Relaxed crystal structures

ZrTiNb6 (R-3m), relaxed in r2SCAN:
{"group": "R-3m", "cell": {"a": 9.589, "c": 5.559}, "sites": [["Zr", "3a", 0, 0, 0], ["Ti", "3b", 0, 0, 0.5], ["Nb", "9e", 0.5, 0, 0], ["Nb", "9d", 0.5, 0, 0.5]]}

ZrNb5Ga2 (P-4m2), relaxed in r2SCAN:
{"group": "P-4m2", "cell": {"a": 5.209, "c": 5.226}, "sites": [["Zr", "1a", 0, 0, 0], ["Nb", "1d", 0, 0, 0.5], ["Nb", "4k", 0.2513, 0.5, 0.2594], ["Ga", "2g", 0, 0.5, 0.7495]]}

TiNb8Ga (R3m), relaxed in r2SCAN:
{"group": "R3m", "cell": {"a": 4.583, "c": 28.971}, "sites": [["Ga", "3a", 0, 0, 0.996], ["Nb", "3a", 0, 0, 0.0942], ["Nb", "3a", 0, 0, 0.1965], ["Ti", "3a", 0, 0, 0.296], ["Nb", "3a", 0, 0, 0.3939], ["Nb", "3a", 0, 0, 0.4958], ["Nb", "3a", 0, 0, 0.5993], ["Nb", "3a", 0, 0, 0.6984], ["Nb", "3a", 0, 0, 0.7972], ["Nb", "3a", 0, 0, 0.8991]]}

ZrTiNb8 (R3m), relaxed in r2SCAN:
{"group": "R3m", "cell": {"a": 4.721, "c": 28.538}, "sites": [["Zr", "3a", 0, 0, 0], ["Nb", "3a", 0, 0, 0.1021], ["Nb", "3a", 0, 0, 0.1985], ["Nb", "3a", 0, 0, 0.2939], ["Ti", "3a", 0, 0, 0.3993], ["Nb", "3a", 0, 0, 0.4987], ["Nb", "3a", 0, 0, 0.5983], ["Nb", "3a", 0, 0, 0.7029], ["Nb", "3a", 0, 0, 0.7967], ["Nb", "3a", 0, 0, 0.896]]}

ZrTiNb8 (P4/mmm), relaxed in r2SCAN:
{"group": "P4/mmm", "cell": {"a": 3.33, "c": 16.576}, "sites": [["Zr", "1a", 0, 0, 0], ["Nb", "2h", 0.5, 0.5, 0.1126], ["Nb", "2g", 0, 0, 0.2069], ["Nb", "2h", 0.5, 0.5, 0.3069], ["Nb", "2g", 0, 0, 0.4025], ["Ti", "1d", 0.5, 0.5, 0.5]]}

TiTc2Ga (Fm-3m), relaxed in LDA:
{"group": "Fm-3m", "cell": {"a": 6.043}, "sites": [["Ti", "4a", 0, 0, 0], ["Ga", "4b", 0.5, 0.5, 0.5], ["Tc", "8c", 0.25, 0.25, 0.25]]}

TiMo2Ga (Fm-3m), relaxed in LDA:
{"group": "Fm-3m", "cell": {"a": 6.161}, "sites": [["Ti", "4a", 0, 0, 0], ["Ga", "4b", 0.5, 0.5, 0.5], ["Mo", "8c", 0.25, 0.25, 0.25]]}

ZrTiTc2 (Fm-3m), relaxed in r2SCAN:
{"group": "Fm-3m", "cell": {"a": 6.37}, "sites": [["Ti", "4a", 0, 0, 0], ["Zr", "4b", 0.5, 0.5, 0.5], ["Tc", "8c", 0.25, 0.25, 0.25]]}

Zr2TiTc2 (I4/mmm), relaxed in LDA:
{"group": "I4/mmm", "cell": {"a": 3.172, "c": 16.365}, "sites": [["Ti", "2a", 0, 0, 0], ["Tc", "4e", 0, 0, 0.4077], ["Zr", "4e", 0, 0, 0.1866]]}

Zr4TiTc4 (I4/mmm), relaxed in r2SCAN:
{"group": "I4/mmm", "cell": {"a": 3.256, "c": 30.033}, "sites": [["Ti", "2a", 0, 0, 0], ["Tc", "4e", 0, 0, 0.4503], ["Zr", "4e", 0, 0, 0.1044], ["Tc", "4e", 0, 0, 0.339], ["Zr", "4e", 0, 0, 0.2118]]}

ZrTi2Tc2 (I4/mmm), relaxed in LDA:
{"group": "I4/mmm", "cell": {"a": 3.15, "c": 15.713}, "sites": [["Zr", "2a", 0, 0, 0], ["Tc", "4e", 0, 0, 0.3911], ["Ti", "4e", 0, 0, 0.193]]}

ZrTiTc (I4mm), relaxed in r2SCAN:
{"group": "I4mm", "cell": {"a": 3.226, "c": 10.245}, "sites": [["Tc", "2a", 0, 0, 0], ["Zr", "2a", 0, 0, 0.6623], ["Ti", "2a", 0, 0, 0.3665]]}

ZrTi2Mo2 (I4/mmm), relaxed in LDA:
{"group": "I4/mmm", "cell": {"a": 3.216, "c": 15.732}, "sites": [["Zr", "2a", 0, 0, 0], ["Mo", "4e", 0, 0, 0.3891], ["Ti", "4e", 0, 0, 0.195]]}

ZrTi4Tc3 (P4/mmm), relaxed in r2SCAN:
{"group": "P4/mmm", "cell": {"a": 3.184, "c": 12.865}, "sites": [["Zr", "1a", 0, 0, 0], ["Tc", "2h", 0.5, 0.5, 0.1352], ["Ti", "2g", 0, 0, 0.24], ["Ti", "2h", 0.5, 0.5, 0.3884], ["Tc", "1b", 0, 0, 0.5]]}
